Relaxed structures: P213 RhSi(110) on Pm-3m KTaO3(110)

2 cells of RhSi(110) on 3 of KTaO3(110), with [1-10] along [1-11]; the film is strained by +4.3% and +4.3% in the plane and −1.8% along its normal. The learned potential PET-MAD placed the film on the substrate, for up to three pairs of terminations. DFT then relaxed up to 6 Å on each side of the interface, with the rest of the substrate held and the rest of the film rigid, and the same atoms of each slab alone.

The interface (21 K, 63 O, 32 Rh, 32 Si and 21 Ta atoms), relaxed in r2SCAN+rVV10:
169
Lattice="3.982 5.6315 0 -7.9641 5.6315 0 0 0 48" pbc="T T F"
O -1.989 3.974 7.398
O 1.993 3.974 7.398
O -1.989 9.606 7.398
K -3.984 5.551 8.165
K -0.002 5.551 8.165
K -3.984 11.183 8.165
O 0 2.581 8.753
Ta -1.999 2.902 8.833
Ta 1.983 2.902 8.833
O -3.982 8.213 8.753
O 0 8.213 8.753
Ta -1.999 8.534 8.833
O -5.972 6.767 9.948
O -1.99 6.767 9.948
O 1.992 6.767 9.948
O -1.994 4.091 10.236
O 1.988 4.091 10.236
O -1.994 9.723 10.236
Ta -5.974 5.68 11.522
Ta -1.992 5.68 11.522
Ta 1.99 5.68 11.522
K -3.984 2.818 11.575
K -0.002 2.818 11.575
O -3.982 5.622 11.559
O 0 5.622 11.559
K -3.984 8.449 11.575
O -3.982 11.254 11.559
O -1.991 1.408 12.937
O -5.973 4.224 12.937
O -1.991 4.224 12.937
O 1.991 4.224 12.937
O -5.973 7.039 12.937
O -1.991 7.039 12.937
K 0 0 14.344
O -3.982 2.816 14.344
Ta -1.991 2.816 14.344
O 0 2.816 14.344
Ta 1.991 2.816 14.344
K -3.982 5.631 14.344
K 0 5.631 14.344
O -3.982 8.447 14.344
Ta -1.991 8.447 14.344
O -1.991 1.408 15.752
O -5.973 4.224 15.752
O -1.991 4.224 15.752
O 1.991 4.224 15.752
O -5.973 7.039 15.752
O -1.991 7.039 15.752
O 0 0 17.16
K -3.982 2.816 17.16
K 0 2.816 17.16
Ta -5.973 5.631 17.16
O -3.982 5.631 17.16
Ta -1.991 5.631 17.16
O 0 5.631 17.16
Ta 1.991 5.631 17.16
K -3.982 8.447 17.16
O -1.991 1.408 18.568
O -5.973 4.224 18.568
O -1.991 4.224 18.568
O 1.991 4.224 18.568
O -5.973 7.039 18.568
O -1.991 7.039 18.568
K 0 0 19.976
O -3.982 2.816 19.976
Ta -1.991 2.816 19.976
O 0 2.816 19.976
Ta 1.991 2.816 19.976
K -3.982 5.631 19.976
K 0 5.631 19.976
O -3.982 8.447 19.976
Ta -1.991 8.447 19.976
O -1.989 4.215 21.398
O 1.998 4.228 21.429
O -1.993 7.038 21.403
O -1.983 1.438 21.471
O -5.972 7.044 21.463
O -1.993 9.825 21.47
Ta -1.989 5.621 22.691
K 0.042 2.796 22.777
Ta -5.982 5.626 22.829
O -3.965 5.617 22.832
O -0.004 5.636 22.798
Ta 1.979 5.629 22.793
K -4.001 8.448 22.779
K -0.007 8.442 22.755
O -3.983 11.257 22.871
O -1.958 4.211 24.189
O 1.948 4.176 24.239
O -1.979 6.969 24.224
O -5.956 4.249 24.366
O 1.973 6.916 24.396
O -5.949 6.968 24.363
Ta -1.96 2.889 25.453
Ta -1.958 8.29 25.488
O -0.019 2.789 25.646
O -3.948 8.411 25.625
O 0.018 8.424 25.578
Ta -5.932 8.494 25.589
K -3.981 5.634 25.692
K -3.956 11.234 25.783
K 0.028 5.6 26.122
O 2.136 4.195 27.017
O -2.09 3.95 27.087
O -1.916 7.225 27.089
Si -6.555 7.107 28.316
Si -2.961 4.299 28.443
Si 2.2 4.352 28.703
Si -1.845 7.172 28.776
Rh -4.235 6.217 28.97
Rh -0.023 3.397 29.109
Rh -0.467 0.549 29.624
Rh 0.337 6.292 29.642
Rh -3.656 9.047 29.617
Rh -4.6 3.377 29.716
Si -2.053 2.37 30.195
Si -6.157 5.215 30.165
Rh -2.087 4.909 30.456
Rh -6.02 7.686 30.537
Si 0.231 4.425 31.103
Si -3.752 7.159 31.064
Si -0.739 7.236 31.468
Si -4.701 10.016 31.458
Si 0.258 1.471 32.075
Si -3.751 4.293 32.078
Rh 1.949 6.368 32.06
Rh -2.099 9.198 32.086
Rh 1.472 3.529 32.911
Rh -1.506 3.581 32.872
Rh -2.501 6.333 32.901
Rh -5.471 6.39 32.914
Si -0.014 5.38 33.678
Rh -0.022 7.808 33.663
Si -3.996 8.196 33.678
Rh -4.004 10.624 33.663
Si -1.693 1.609 34.264
Si -5.675 4.425 34.264
Si -2.717 4.386 34.712
Si -6.699 7.202 34.712
Rh -0.036 3.57 35.313
Si 2.263 4.366 35.3
Rh -4.018 6.386 35.313
Si -1.719 7.182 35.3
Rh 0.479 6.4 36.044
Rh -3.503 9.216 36.044
Rh -0.538 0.74 36.096
Rh -4.52 3.555 36.096
Si -1.937 2.585 36.919
Rh -2.031 4.976 36.898
Si -5.919 5.4 36.919
Rh -6.013 7.792 36.898
Si 0.324 4.403 37.505
Si -3.658 7.219 37.505
Si -0.641 7.322 37.934
Si -4.623 10.138 37.934
Rh 1.901 6.405 38.451
Rh -2.081 9.221 38.451
Si 0.41 1.644 38.785
Si -3.573 4.46 38.785
Rh -1.293 3.543 39.265
Rh 1.61 3.659 39.335
Rh -5.275 6.359 39.265
Rh -2.372 6.475 39.335
Si -0.017 5.515 39.901
Si -3.999 8.331 39.901
Rh 0.099 8.023 40.036
Rh -3.883 10.839 40.036
Si -1.525 1.528 40.587
Si -5.507 4.343 40.587

The strained slab of P213 RhSi(110) alone (32 Rh and 32 Si atoms), relaxed in r2SCAN+rVV10:
64
Lattice="3.982 5.6315 0 -7.9641 5.6315 0 0 0 25.6" pbc="T T F"
Si -2.58 4.215 6.728
Si -6.562 7.031 6.727
Rh -0.248 3.325 7.278
Si 2.126 4.277 7.338
Rh -4.23 6.141 7.278
Si -1.856 7.092 7.338
Rh -0.417 0.481 8.046
Rh -4.399 3.296 8.046
Rh 0.433 6.144 7.978
Rh -3.55 8.96 7.978
Si -2.076 2.313 8.484
Si -6.058 5.128 8.484
Rh -2.051 5.003 8.881
Rh -6.034 7.819 8.88
Si 0.25 4.236 9.363
Si -3.732 7.052 9.363
Si -0.727 7.124 9.775
Si -4.709 9.94 9.775
Si 0.261 1.397 10.373
Si -3.721 4.213 10.373
Rh 1.958 6.326 10.397
Rh -2.024 9.142 10.397
Rh -1.495 3.519 11.184
Rh -5.477 6.335 11.184
Rh 1.475 3.473 11.288
Rh -2.508 6.289 11.288
Si -0.022 5.315 11.995
Rh -0.029 7.742 11.98
Si -4.004 8.13 11.995
Rh -4.011 10.558 11.98
Si -1.7 1.543 12.581
Si -5.682 4.359 12.581
Si -2.724 4.32 13.028
Si -6.706 7.136 13.028
Rh -0.043 3.504 13.63
Si 2.256 4.3 13.616
Rh -4.025 6.32 13.63
Si -1.726 7.116 13.616
Rh -0.546 0.674 14.412
Rh -4.528 3.489 14.412
Rh 0.471 6.334 14.361
Rh -3.511 9.15 14.361
Si -1.944 2.519 15.235
Rh -2.039 4.91 15.214
Si -5.927 5.335 15.235
Rh -6.021 7.726 15.214
Si 0.316 4.337 15.821
Si -3.666 7.153 15.821
Si -0.649 7.257 16.251
Si -4.631 10.072 16.251
Rh 1.894 6.339 16.767
Rh -2.088 9.155 16.767
Si 0.402 1.578 17.101
Si -3.58 4.394 17.101
Rh -1.3 3.477 17.581
Rh -5.282 6.293 17.581
Rh 1.603 3.594 17.651
Rh -2.379 6.409 17.651
Si -0.025 5.449 18.217
Si -4.007 8.265 18.217
Rh 0.091 7.957 18.352
Rh -3.891 10.773 18.352
Si -1.533 1.462 18.903
Si -5.515 4.278 18.903
